Relaxed structures from a DFT study of interstitial Ni at the Si core of the basal 90° Shockley partial in SiC (P63mc)

They can include metastable forms and reference structures, such as a clean host or a free molecule. Learned potentials proposed many of the starting structures, and made any amorphous part.

The defect in the dipole's cell (C448NiSi448, charge +1, net moment 1 μB), relaxed in r2SCAN:
897
Lattice="19.5527 -20.1928 -1.5565 17.7566 20.1928 1.5522 0 0 12.3107" pbc="T T T"
Si 8.977 -2.386 -0.186
C 8.893 -5.503 -0.063
C 17.568 -17.97 0.01
Si 19.365 -17.345 0.007
C 19.45 -15.451 0
Si 15.933 -14.803 0.002
Si 21.241 -14.824 -0.005
C 15.967 -12.912 -0.004
C 21.283 -12.92 -0.01
Si 14.203 -12.283 -0.003
Si 19.511 -12.29 -0.007
Si 24.854 -12.308 -0.02
C 14.204 -10.408 -0.008
C 19.522 -10.396 -0.011
C 24.869 -10.394 -0.017
Si 12.431 -9.792 -0.011
Si 17.744 -9.769 -0.009
Si 23.087 -9.754 -0.015
Si 28.437 -9.762 -0.018
C 12.414 -7.919 -0.019
C 17.724 -7.875 -0.012
C 23.081 -7.841 -0.016
C 28.449 -7.829 -0.012
Si 8.886 -7.352 -0.035
Si 14.173 -7.285 -0.013
Si 19.493 -7.242 -0.014
Si 24.864 -7.197 -0.016
Si 30.245 -7.213 -0.016
C 14.131 -5.408 -0.013
C 19.44 -5.35 -0.018
C 24.836 -5.283 -0.016
C 30.273 -5.292 -0.015
Si 10.647 -4.887 -0.021
Si 5.415 -4.81 -0.02
Si 15.874 -4.75 -0.014
Si 21.205 -4.705 -0.024
Si 32.096 -4.697 -0.004
Si 26.627 -4.62 0.022
C 10.655 -3.056 -0.012
C 5.497 -2.925 -0.016
C 15.77 -2.858 -0.012
C 21.087 -2.809 -0.036
C 32.175 -2.789 0.001
Si 13.985 -2.255 -0.005
Si 3.799 -2.237 0.016
Si 19.259 -2.197 -0.025
Si 24.642 -2.113 -0.012
Si 30.387 -2.113 -0.003
C 13.78 -0.367 0.018
C 36.007 -0.305 0.028
C 30.627 -0.22 0.001
Si 0.501 0.323 0.032
C 26.566 -2.686 0.079
C 4.06 -0.344 0.08
Si 5.936 0.245 0.127
Si 11.987 0.228 0.065
Si 27.137 0.543 0.339
Si 9.405 0.204 1.2
C 8.076 -3.027 1.362
Si 25.017 0.547 1.367
C 8.966 2.095 1.412
C 20.23 -17.981 1.546
C 22.118 -15.465 1.535
C 16.795 -15.443 1.541
Si 18.578 -14.813 1.537
Si 23.919 -14.85 1.524
C 13.321 -12.899 1.538
C 18.62 -12.917 1.532
C 23.954 -12.936 1.521
Si 16.853 -12.29 1.533
Si 22.179 -12.294 1.527
C 11.551 -10.413 1.529
C 16.859 -10.404 1.529
C 22.194 -10.391 1.526
C 27.543 -10.408 1.52
Si 9.775 -9.806 1.524
Si 15.085 -9.78 1.529
Si 20.411 -9.762 1.527
Si 25.765 -9.753 1.522
C 9.768 -7.943 1.511
C 15.065 -7.897 1.524
C 20.396 -7.86 1.525
C 25.77 -7.827 1.523
Si 11.532 -7.325 1.525
Si 16.825 -7.259 1.526
Si 22.173 -7.223 1.522
Si 27.558 -7.188 1.532
C 6.262 -5.455 1.517
C 11.511 -5.465 1.527
C 16.773 -5.373 1.524
C 22.126 -5.324 1.519
C 27.567 -5.261 1.544
Si 8.034 -4.875 1.457
Si 13.243 -4.788 1.525
Si 18.525 -4.727 1.52
Si 23.902 -4.67 1.519
Si 29.398 -4.667 1.538
C 2.898 -2.87 1.547
C 13.168 -2.898 1.534
C 18.405 -2.833 1.513
C 23.787 -2.774 1.518
Si 6.378 -2.356 1.528
Si 11.396 -2.311 1.522
Si 16.602 -2.217 1.527
Si 21.93 -2.168 1.508
Si 33.137 -2.184 1.542
C 16.383 -0.331 1.543
C 21.64 -0.29 1.481
Si 19.858 0.332 1.507
C 14.376 2.177 1.542
C 19.707 2.225 1.521
C 24.884 2.401 1.529
Si 5.182 2.798 1.548
Si 10.749 2.757 1.512
Si 16.145 2.822 1.534
Si 21.446 2.876 1.514
C 5.248 4.699 1.538
C 10.686 4.659 1.528
C 16.064 4.712 1.533
C 21.386 4.758 1.528
Si 7.056 5.309 1.508
Si 12.467 5.314 1.534
Si 17.832 5.358 1.531
Si 23.132 5.425 1.531
C 7.078 7.231 1.525
C 12.444 7.224 1.537
C 17.798 7.251 1.536
C 23.114 7.296 1.538
Si 10.655 7.85 1.535
Si 16.013 7.868 1.538
Si 21.337 7.896 1.536
Si 26.651 7.92 1.549
C 10.661 9.768 1.539
C 16.011 9.762 1.542
C 21.33 9.77 1.539
C 26.646 9.778 1.538
Si 14.235 10.396 1.543
Si 19.56 10.399 1.542
Si 24.869 10.387 1.538
C 14.262 12.302 1.549
C 19.578 12.288 1.546
C 24.869 12.252 1.535
Si 16.05 12.925 1.55
Si 21.352 12.901 1.543
C 21.397 14.782 1.546
C 29.465 -2.763 1.552
Si 27.665 -2.094 1.59
C 11.155 -0.422 1.588
C 1.35 -0.317 1.566
C 33.324 -0.287 1.558
Si 3.157 0.304 1.577
Si 14.562 0.284 1.573
Si 35.148 0.333 1.559
Si 29.865 0.391 1.597
C 3.353 2.195 1.559
C 30.065 2.274 1.584
Si 31.843 2.883 1.568
Si 26.635 3.014 1.587
C 31.912 4.768 1.559
C 26.652 4.858 1.571
Si 28.422 5.449 1.564
C 28.425 7.314 1.553
C 16.11 14.82 1.556
Si 17.905 15.449 1.555
C 18.018 17.346 1.565
Si 16.273 17.991 1.568
C 28.086 -0.231 1.72
C 6.748 -0.521 1.761
C 8.279 -0.526 2.473
Si 8.811 -2.356 2.905
C 24.254 -0.239 2.911
Si 8.886 -7.338 3.045
C 8.882 -5.479 3.02
Si 10.621 -4.832 3.047
C 21.059 -2.813 3.037
Si 24.679 -2.094 3.036
Si 22.469 0.365 2.997
Si 7.941 2.719 2.972
C 7.953 4.643 3.025
C 17.57 -17.971 3.083
Si 19.365 -17.344 3.081
C 19.449 -15.451 3.076
Si 15.935 -14.803 3.08
Si 21.24 -14.822 3.071
C 15.968 -12.914 3.074
C 21.282 -12.919 3.066
Si 14.206 -12.283 3.074
Si 19.51 -12.29 3.069
Si 24.857 -12.31 3.057
C 14.207 -10.41 3.068
C 19.521 -10.397 3.066
C 24.871 -10.395 3.061
Si 12.433 -9.796 3.066
Si 17.742 -9.77 3.067
Si 23.09 -9.753 3.063
Si 28.438 -9.765 3.061
C 12.42 -7.929 3.059
C 17.722 -7.877 3.065
C 23.086 -7.837 3.061
C 28.454 -7.836 3.067
Si 14.175 -7.286 3.061
Si 19.49 -7.244 3.063
Si 24.871 -7.192 3.06
Si 30.254 -7.231 3.067
C 14.135 -5.409 3.06
C 19.434 -5.352 3.06
C 24.852 -5.27 3.058
C 30.295 -5.327 3.072
Si 5.415 -4.816 3.066
Si 15.874 -4.748 3.063
Si 21.196 -4.709 3.053
Si 32.114 -4.715 3.076
Si 26.654 -4.604 3.082
C 5.502 -2.939 3.075
C 10.578 -2.937 3.053
C 15.768 -2.854 3.066
C 32.224 -2.814 3.083
C 26.65 -2.631 3.114
Si 3.793 -2.247 3.086
Si 13.977 -2.248 3.078
Si 19.245 -2.197 3.051
Si 30.462 -2.16 3.086
C 13.695 -0.367 3.132
C 3.977 -0.348 3.118
C 19.03 -0.312 3.052
C 30.696 -0.264 3.132
C 36.004 -0.306 3.096
Si 5.769 0.242 3.15
Si 0.508 0.32 3.107
Si 17.231 0.313 3.071
Si 32.507 0.351 3.112
C 6.068 2.133 3.07
C 11.659 2.119 3.082
C 17.06 2.206 3.07
C 32.683 2.238 3.107
C 22.326 2.258 3.055
C 27.489 2.38 3.136
Si 2.487 2.831 3.101
Si 13.448 2.782 3.083
Si 18.811 2.849 3.062
Si 29.251 2.943 3.118
Si 34.47 2.86 3.099
Si 24.026 2.981 3.056
C 13.375 4.68 3.075
C 18.735 4.734 3.069
C 24.012 4.834 3.08
C 29.288 4.811 3.105
Si 9.757 5.278 3.062
Si 15.154 5.334 3.075
Si 20.491 5.383 3.069
Si 31.057 5.415 3.098
Si 25.772 5.463 3.102
C 9.758 7.207 3.073
C 15.123 7.236 3.077
C 20.462 7.268 3.075
C 25.766 7.322 3.091
Si 7.979 7.862 3.067
Si 13.334 7.856 3.078
Si 18.681 7.881 3.076
Si 23.99 7.913 3.081
Si 29.311 7.918 3.089
C 13.338 9.76 3.081
C 18.675 9.766 3.08
C 23.984 9.775 3.078
Si 11.56 10.409 3.077
Si 16.902 10.397 3.082
Si 22.212 10.396 3.079
C 11.582 12.328 3.079
C 16.927 12.295 3.087
C 22.221 12.273 3.081
Si 13.379 12.941 3.084
Si 18.707 12.918 3.086
Si 23.994 12.871 3.074
C 13.43 14.842 3.087
C 18.764 14.807 3.091
Si 20.548 15.429 3.088
Si 15.238 15.462 3.092
C 15.345 17.363 3.098
Si 18.923 17.979 3.104
Si 11.817 0.219 3.182
Si 27.315 0.532 3.299
Si 8.34 0.214 4.293
Si 25.07 0.55 4.344
C 8.062 -3.006 4.495
C 23.747 -2.78 4.54
C 8.795 2.082 4.502
C 20.23 -17.979 4.619
Si 22.038 -17.358 4.618
C 22.118 -15.463 4.608
C 16.8 -15.441 4.619
Si 18.582 -14.812 4.615
Si 23.919 -14.847 4.599
C 13.324 -12.892 4.615
C 18.621 -12.916 4.61
C 23.954 -12.935 4.597
Si 16.854 -12.288 4.611
Si 22.18 -12.293 4.603
C 11.551 -10.411 4.606
C 16.86 -10.403 4.607
C 22.195 -10.389 4.602
C 27.543 -10.409 4.597
Si 9.775 -9.806 4.599
Si 15.085 -9.778 4.606
Si 20.411 -9.762 4.604
Si 25.766 -9.751 4.599
C 9.768 -7.944 4.584
C 15.064 -7.894 4.603
C 20.396 -7.861 4.602
C 25.773 -7.822 4.6
Si 11.531 -7.323 4.589
Si 16.825 -7.259 4.603
Si 22.172 -7.225 4.599
Si 27.561 -7.184 4.606
C 6.262 -5.46 4.598
C 11.51 -5.459 4.58
C 16.772 -5.373 4.602
C 22.125 -5.327 4.594
C 27.576 -5.249 4.616
Si 8.025 -4.867 4.556
Si 13.249 -4.799 4.599
Si 18.524 -4.727 4.598
Si 23.899 -4.677 4.584
Si 29.419 -4.681 4.616
C 2.9 -2.865 4.626
C 13.182 -2.919 4.606
C 18.405 -2.833 4.596
C 29.537 -2.781 4.62
Si 11.415 -2.365 4.622
Si 6.381 -2.297 4.611
Si 16.604 -2.217 4.605
Si 21.901 -2.169 4.564
Si 33.159 -2.19 4.628
Si 27.77 -2.127 4.638
C 16.397 -0.331 4.612
C 21.663 -0.285 4.553
C 33.362 -0.295 4.638
Si 14.587 0.287 4.632
Si 19.862 0.336 4.584
Si 35.164 0.331 4.635
C 3.368 2.19 4.642
C 14.392 2.179 4.616
C 19.706 2.226 4.601
C 24.913 2.38 4.588
Si 10.68 2.684 4.596
Si 5.202 2.784 4.631
Si 16.153 2.826 4.611
Si 21.441 2.883 4.593
Si 31.851 2.884 4.647
C 10.653 4.619 4.607
C 5.255 4.689 4.617
C 16.068 4.714 4.612
C 21.385 4.762 4.608
C 31.915 4.769 4.638
C 26.657 4.858 4.65
Si 7.063 5.295 4.587
Si 12.45 5.294 4.612
Si 17.834 5.359 4.61
Si 23.13 5.43 4.619
Si 28.427 5.452 4.64
C 7.081 7.223 4.603
C 12.437 7.213 4.615
C 17.799 7.252 4.614
C 23.112 7.299 4.622
C 28.426 7.316 4.629
Si 10.654 7.851 4.612
Si 16.014 7.869 4.616
Si 21.336 7.897 4.617
Si 26.651 7.92 4.628
C 10.663 9.768 4.617
C 16.011 9.763 4.619
C 21.329 9.771 4.617
C 26.645 9.777 4.617
Si 14.235 10.398 4.62
Si 19.559 10.399 4.619
Si 24.87 10.389 4.616
C 14.261 12.304 4.624
C 19.576 12.287 4.624
C 24.871 12.257 4.612
Si 16.05 12.926 4.626
Si 21.351 12.9 4.621
C 16.109 14.821 4.63
C 21.395 14.78 4.624
Si 17.904 15.45 4.631
C 18.017 17.348 4.64
Si 16.269 17.99 4.642
C 6.596 -0.401 4.691
C 1.364 -0.317 4.653
Si 3.184 0.299 4.675
Si 29.918 0.392 4.702
C 30.07 2.277 4.664
Si 26.651 3.014 4.659
C 11.023 -0.535 4.832
C 28.102 -0.21 4.832
C 9.483 -0.555 5.511
Ni 26.1 -0.796 5.822
Si 8.977 -2.386 5.969
C 24.229 -0.212 6.008
Si 21.244 -14.822 6.149
C 21.284 -12.919 6.144
Si 19.512 -12.289 6.146
Si 24.855 -12.308 6.135
C 14.206 -10.403 6.146
C 19.522 -10.396 6.143
C 24.87 -10.393 6.138
Si 12.431 -9.79 6.144
Si 17.743 -9.769 6.144
Si 23.09 -9.751 6.14
Si 28.439 -9.764 6.138
C 12.414 -7.918 6.136
C 17.722 -7.875 6.142
C 23.087 -7.834 6.138
C 28.455 -7.835 6.144
Si 8.886 -7.351 6.12
Si 14.173 -7.285 6.142
Si 19.491 -7.243 6.14
Si 24.874 -7.185 6.137
Si 30.255 -7.23 6.149
C 8.893 -5.503 6.092
C 14.131 -5.408 6.142
C 19.437 -5.351 6.137
C 24.854 -5.253 6.132
Si 10.647 -4.887 6.134
Si 5.414 -4.81 6.136
Si 15.874 -4.75 6.142
Si 21.199 -4.709 6.131
C 10.655 -3.056 6.143
C 5.496 -2.925 6.138
C 15.771 -2.859 6.145
C 21.075 -2.809 6.122
Si 19.251 -2.197 6.133
Si 24.427 -2.119 6.105
C 19.042 -0.311 6.136
Si 22.468 0.393 6.075
C 11.685 2.12 6.138
C 22.33 2.267 6.13
Si 7.952 2.724 6.09
Si 13.46 2.794 6.147
Si 18.812 2.847 6.145
Si 24.049 2.953 6.133
C 7.957 4.646 6.125
C 18.735 4.732 6.149
Si 9.758 5.282 6.142
Si 15.156 5.338 6.15
C 9.76 7.209 6.15
Si 7.979 7.862 6.145
C 17.582 -17.968 6.161
Si 19.374 -17.342 6.16
C 19.455 -15.449 6.154
Si 15.943 -14.796 6.158
C 15.971 -12.907 6.152
Si 14.208 -12.275 6.151
C 30.299 -5.324 6.158
Si 32.12 -4.717 6.16
Si 26.667 -4.586 6.156
C 32.235 -2.816 6.171
C 26.821 -2.657 6.19
Si 13.986 -2.255 6.151
Si 3.797 -2.237 6.171
Si 30.477 -2.162 6.182
C 13.78 -0.368 6.175
C 4.058 -0.344 6.234
C 30.755 -0.268 6.207
C 36.017 -0.307 6.17
Si 11.986 0.228 6.221
Si 0.506 0.322 6.181
Si 17.227 0.313 6.154
Si 32.552 0.349 6.187
C 6.099 2.142 6.186
C 17.06 2.205 6.152
C 32.697 2.24 6.183
C 27.517 2.427 6.23
Si 34.481 2.862 6.176
Si 29.284 2.972 6.203
C 13.379 4.687 6.15
C 24.022 4.813 6.157
C 29.299 4.83 6.183
Si 20.492 5.381 6.15
Si 31.068 5.426 6.176
Si 25.777 5.457 6.184
C 15.125 7.238 6.153
C 20.461 7.266 6.155
C 25.767 7.318 6.17
Si 13.335 7.855 6.153
Si 18.681 7.881 6.155
Si 23.991 7.912 6.161
Si 29.312 7.921 6.166
C 13.339 9.759 6.157
C 18.675 9.766 6.158
C 23.985 9.775 6.156
Si 11.562 10.404 6.158
Si 16.901 10.397 6.16
Si 22.212 10.395 6.157
C 11.587 12.32 6.164
C 16.925 12.295 6.164
C 22.221 12.272 6.158
Si 13.382 12.935 6.166
Si 18.706 12.918 6.164
Si 23.995 12.869 6.153
C 13.438 14.835 6.172
C 18.763 14.808 6.169
Si 20.548 15.431 6.167
Si 15.244 15.458 6.173
C 15.359 17.357 6.182
Si 18.924 17.979 6.183
Si 5.935 0.245 6.282
Si 27.511 0.634 6.479
Si 9.404 0.204 7.355
C 8.076 -3.026 7.517
Si 25.058 0.513 7.535
Si 8.034 -4.875 7.612
C 21.705 -0.283 7.642
C 8.965 2.095 7.567
C 20.233 -17.979 7.702
C 22.119 -15.464 7.69
C 16.808 -15.434 7.696
Si 18.587 -14.808 7.692
Si 23.92 -14.849 7.679
C 13.326 -12.883 7.691
C 18.624 -12.913 7.687
C 23.955 -12.936 7.676
Si 16.858 -12.282 7.688
Si 22.18 -12.293 7.681
C 11.55 -10.411 7.684
C 16.861 -10.4 7.684
C 22.194 -10.39 7.679
C 27.543 -10.407 7.676
Si 9.775 -9.804 7.68
Si 15.086 -9.778 7.685
Si 20.411 -9.762 7.682
Si 25.766 -9.751 7.676
C 9.767 -7.942 7.666
C 15.065 -7.895 7.68
C 20.396 -7.861 7.679
C 25.772 -7.822 7.676
Si 11.532 -7.325 7.681
Si 16.825 -7.259 7.681
Si 22.172 -7.225 7.676
Si 27.561 -7.183 7.681
C 6.261 -5.454 7.672
C 11.511 -5.465 7.682
C 16.774 -5.373 7.68
C 22.125 -5.328 7.671
C 27.576 -5.254 7.689
Si 13.243 -4.788 7.681
Si 18.526 -4.728 7.676
Si 23.9 -4.682 7.671
Si 29.413 -4.665 7.699
C 2.898 -2.87 7.702
C 13.168 -2.898 7.69
C 18.407 -2.834 7.674
C 23.759 -2.782 7.677
C 29.522 -2.763 7.726
Si 6.377 -2.356 7.683
Si 11.396 -2.311 7.677
Si 16.603 -2.218 7.686
Si 21.912 -2.17 7.669
Si 33.163 -2.187 7.716
C 11.153 -0.422 7.743
C 1.349 -0.316 7.72
C 16.384 -0.332 7.701
C 33.401 -0.292 7.713
Si 3.156 0.304 7.731
Si 14.562 0.284 7.73
Si 19.884 0.336 7.67
Si 35.187 0.332 7.713
C 3.353 2.196 7.714
C 14.376 2.177 7.698
C 19.718 2.225 7.68
C 30.096 2.292 7.742
C 24.94 2.354 7.669
Si 5.182 2.798 7.703
Si 10.749 2.757 7.667
Si 16.145 2.823 7.691
Si 21.455 2.878 7.679
Si 31.872 2.895 7.726
C 5.248 4.7 7.693
C 10.686 4.659 7.683
C 16.064 4.712 7.69
C 21.39 4.757 7.689
C 31.925 4.779 7.715
C 26.661 4.855 7.733
Si 7.056 5.309 7.663
Si 12.467 5.314 7.69
Si 17.831 5.358 7.688
Si 23.139 5.414 7.7
Si 28.427 5.464 7.717
C 7.078 7.232 7.681
C 12.444 7.224 7.693
C 17.797 7.251 7.692
C 23.116 7.289 7.699
C 28.425 7.324 7.705
Si 10.656 7.85 7.691
Si 16.012 7.869 7.694
Si 21.339 7.893 7.695
Si 26.651 7.923 7.706
C 10.663 9.768 7.697
C 16.011 9.762 7.698
C 21.331 9.769 7.695
C 26.646 9.78 7.694
Si 14.234 10.396 7.699
Si 19.56 10.398 7.697
Si 24.869 10.388 7.694
C 14.261 12.302 7.706
C 19.577 12.288 7.701
C 24.869 12.254 7.69
Si 16.05 12.924 7.706
Si 21.352 12.901 7.698
C 16.11 14.819 7.712
C 21.396 14.782 7.701
Si 17.905 15.448 7.711
C 18.02 17.344 7.72
Si 16.276 17.989 7.723
Si 27.747 -2.077 7.771
Si 30.007 0.396 7.765
Si 26.672 3.01 7.771
C 6.747 -0.521 7.917
C 28.213 -0.197 7.958
C 8.278 -0.526 8.628
Si 8.811 -2.356 9.06
C 24.407 -0.239 9.118
Si 7.94 2.72 9.127
C 17.576 -17.966 9.244
Si 19.369 -17.341 9.24
C 19.452 -15.448 9.232
Si 15.951 -14.783 9.236
Si 21.242 -14.821 9.227
C 15.977 -12.899 9.229
C 21.283 -12.918 9.222
Si 14.209 -12.279 9.232
Si 19.512 -12.288 9.225
Si 24.857 -12.309 9.212
C 14.208 -10.407 9.226
C 19.522 -10.395 9.222
C 24.871 -10.394 9.215
Si 12.433 -9.796 9.223
Si 17.743 -9.769 9.224
Si 23.088 -9.754 9.218
Si 28.437 -9.76 9.217
C 12.42 -7.928 9.215
C 17.722 -7.875 9.22
C 23.083 -7.84 9.216
C 28.45 -7.827 9.224
Si 8.886 -7.338 9.2
Si 14.175 -7.286 9.218
Si 19.491 -7.243 9.218
Si 24.867 -7.196 9.215
Si 30.248 -7.214 9.234
C 8.882 -5.479 9.175
C 14.135 -5.409 9.216
C 19.438 -5.352 9.215
C 24.843 -5.279 9.209
C 30.281 -5.296 9.25
Si 5.415 -4.816 9.222
Si 10.621 -4.831 9.203
Si 15.874 -4.749 9.219
Si 21.201 -4.709 9.211
Si 32.11 -4.706 9.242
Si 26.639 -4.616 9.215
C 5.502 -2.938 9.23
C 10.577 -2.937 9.208
C 15.768 -2.855 9.222
C 21.074 -2.813 9.206
C 26.594 -2.677 9.207
Si 3.793 -2.246 9.241
Si 13.976 -2.249 9.233
Si 19.254 -2.199 9.213
Si 24.699 -2.12 9.173
C 19.043 -0.314 9.203
Si 17.238 0.312 9.224
Si 22.539 0.367 9.174
C 6.067 2.133 9.226
C 11.658 2.119 9.237
C 17.064 2.205 9.225
C 22.354 2.251 9.21
Si 13.447 2.782 9.238
Si 18.814 2.847 9.219
Si 24.074 2.923 9.234
C 7.953 4.643 9.181
C 13.374 4.68 9.23
C 18.735 4.732 9.225
C 24.031 4.794 9.238
Si 9.757 5.278 9.218
Si 15.153 5.334 9.23
Si 20.492 5.38 9.226
C 9.758 7.207 9.228
C 15.122 7.237 9.233
C 20.461 7.266 9.231
C 25.767 7.317 9.247
Si 7.979 7.863 9.223
Si 13.334 7.856 9.234
Si 18.681 7.881 9.231
Si 23.992 7.912 9.237
Si 29.312 7.921 9.245
C 13.338 9.761 9.239
C 18.675 9.766 9.235
C 23.985 9.775 9.233
Si 11.56 10.409 9.239
Si 16.902 10.397 9.238
Si 22.213 10.395 9.234
C 11.583 12.328 9.249
C 16.926 12.295 9.243
C 22.221 12.273 9.236
Si 13.381 12.938 9.248
Si 18.707 12.918 9.242
Si 23.994 12.872 9.229
C 18.763 14.807 9.248
Si 20.548 15.429 9.244
C 32.217 -2.81 9.26
Si 30.456 -2.12 9.266
C 13.693 -0.367 9.287
C 3.975 -0.348 9.274
C 30.85 -0.25 9.258
C 36.017 -0.304 9.263
Si 5.767 0.242 9.306
Si 11.816 0.219 9.338
Si 0.515 0.321 9.268
Si 32.594 0.359 9.258
C 32.718 2.253 9.261
C 27.535 2.39 9.315
Si 2.489 2.832 9.257
Si 34.493 2.87 9.253
Si 29.288 3.007 9.276
C 29.301 4.854 9.252
Si 31.074 5.438 9.252
Si 25.778 5.456 9.263
C 13.436 14.837 9.258
Si 15.245 15.458 9.255
C 15.362 17.356 9.265
Si 18.923 17.979 9.26
Si 27.899 0.589 9.644
Si 8.34 0.215 10.449
C 9.768 -7.945 10.739
Si 11.531 -7.323 10.744
C 11.51 -5.459 10.735
C 22.131 -5.321 10.749
Si 8.025 -4.867 10.711
Si 23.91 -4.668 10.747
C 8.062 -3.006 10.651
C 23.816 -2.762 10.725
Si 21.948 -2.171 10.734
C 21.682 -0.29 10.7
Si 19.877 0.331 10.733
Si 25.105 0.393 10.722
Si 29.98 0.542 10.698
C 8.794 2.082 10.658
Si 7.063 5.295 10.743
C 20.228 -17.978 10.778
Si 22.037 -17.358 10.775
C 22.117 -15.463 10.765
C 16.801 -15.439 10.776
Si 18.582 -14.811 10.772
Si 23.919 -14.847 10.755
C 13.321 -12.895 10.77
C 18.622 -12.915 10.766
C 23.954 -12.935 10.752
Si 16.856 -12.284 10.769
Si 22.179 -12.294 10.759
C 11.55 -10.413 10.762
C 16.861 -10.4 10.765
C 22.194 -10.392 10.758
C 27.542 -10.407 10.752
Si 9.775 -9.806 10.754
Si 15.085 -9.778 10.764
Si 20.411 -9.761 10.76
Si 25.765 -9.752 10.755
C 15.064 -7.894 10.759
C 20.397 -7.859 10.757
C 25.767 -7.825 10.756
Si 16.825 -7.259 10.759
Si 22.174 -7.222 10.755
Si 27.552 -7.178 10.763
C 6.262 -5.461 10.754
C 16.774 -5.373 10.757
C 27.544 -5.24 10.772
Si 13.249 -4.799 10.755
Si 18.526 -4.728 10.754
Si 29.353 -4.61 10.771
C 2.902 -2.865 10.783
C 13.181 -2.92 10.761
C 18.408 -2.834 10.751
C 29.352 -2.632 10.778
Si 11.415 -2.365 10.777
Si 6.381 -2.297 10.766
Si 16.605 -2.218 10.76
Si 33.151 -2.18 10.791
Si 27.388 -2.066 10.82
C 6.596 -0.401 10.846
C 1.365 -0.316 10.816
C 16.397 -0.332 10.762
C 33.371 -0.286 10.813
Si 3.184 0.299 10.834
Si 14.587 0.286 10.785
Si 35.169 0.335 10.804
C 3.367 2.191 10.799
C 14.392 2.179 10.77
C 19.713 2.222 10.752
C 24.953 2.288 10.767
C 30.144 2.394 10.808
Si 10.68 2.684 10.751
Si 5.202 2.784 10.787
Si 16.153 2.825 10.764
Si 21.452 2.872 10.75
Si 31.896 2.937 10.801
Si 26.661 2.988 10.829
C 10.653 4.619 10.762
C 5.255 4.69 10.773
C 16.068 4.714 10.766
C 21.388 4.754 10.761
C 26.656 4.843 10.805
C 31.94 4.807 10.79
Si 12.449 5.294 10.767
Si 17.833 5.359 10.764
Si 23.134 5.419 10.767
Si 28.423 5.451 10.799
C 7.081 7.224 10.758
C 12.436 7.213 10.77
C 17.799 7.252 10.769
C 23.114 7.292 10.771
C 28.425 7.316 10.786
Si 10.653 7.851 10.768
Si 16.013 7.869 10.771
Si 21.337 7.895 10.77
Si 26.651 7.92 10.783
C 10.66 9.769 10.774
C 16.012 9.762 10.775
C 21.33 9.769 10.772
C 26.645 9.777 10.771
Si 14.235 10.398 10.777
Si 19.56 10.398 10.775
Si 24.871 10.39 10.771
C 14.263 12.303 10.785
C 19.577 12.287 10.779
C 24.871 12.258 10.767
Si 16.051 12.925 10.784
Si 21.351 12.9 10.776
C 16.111 14.819 10.792
C 21.396 14.78 10.78
Si 17.906 15.449 10.789
C 18.022 17.347 10.8
Si 16.276 17.991 10.805
C 26.873 -0.233 10.939
C 11.023 -0.535 10.987
C 9.483 -0.555 11.667
C 24.21 -0.258 12.211
Si 7.952 2.724 12.246
C 19.034 -0.312 12.279
Si 17.225 0.311 12.302
Si 22.463 0.356 12.252
Si 32.488 0.366 12.326
C 6.099 2.142 12.342
C 11.685 2.12 12.293
C 17.059 2.204 12.304
C 22.331 2.252 12.283
C 32.693 2.25 12.34
Si 13.46 2.794 12.301
Si 18.812 2.845 12.295
Si 24.046 2.946 12.285
Si 34.479 2.864 12.335
C 7.957 4.646 12.28
C 13.379 4.687 12.305
C 18.735 4.731 12.301
C 24.019 4.811 12.3
C 29.286 4.815 12.339
Si 9.758 5.281 12.297
Si 15.156 5.338 12.304
Si 20.492 5.379 12.301
Si 31.06 5.42 12.33
Si 25.773 5.456 12.332
C 9.759 7.209 12.305
C 15.124 7.238 12.309
C 20.461 7.266 12.307
C 25.766 7.317 12.323
Si 7.979 7.863 12.3
Si 13.334 7.856 12.308
Si 18.681 7.88 12.309
Si 23.991 7.912 12.311
Si 29.31 7.918 12.323
C 13.337 9.76 12.313
C 18.675 9.765 12.313
C 23.985 9.775 12.309
Si 11.56 10.409 12.314
Si 16.902 10.397 12.315
Si 22.212 10.395 12.311
C 11.584 12.326 12.321
C 16.927 12.294 12.321
C 22.221 12.272 12.313
Si 13.38 12.94 12.324
Si 18.707 12.918 12.32
Si 23.995 12.869 12.308
C 13.433 14.84 12.333
C 18.765 14.808 12.325
Si 20.549 15.431 12.323
Si 15.241 15.461 12.331
C 15.354 17.36 12.342
Si 18.926 17.98 12.341
C 27.496 2.358 12.38
Si 29.259 2.945 12.353
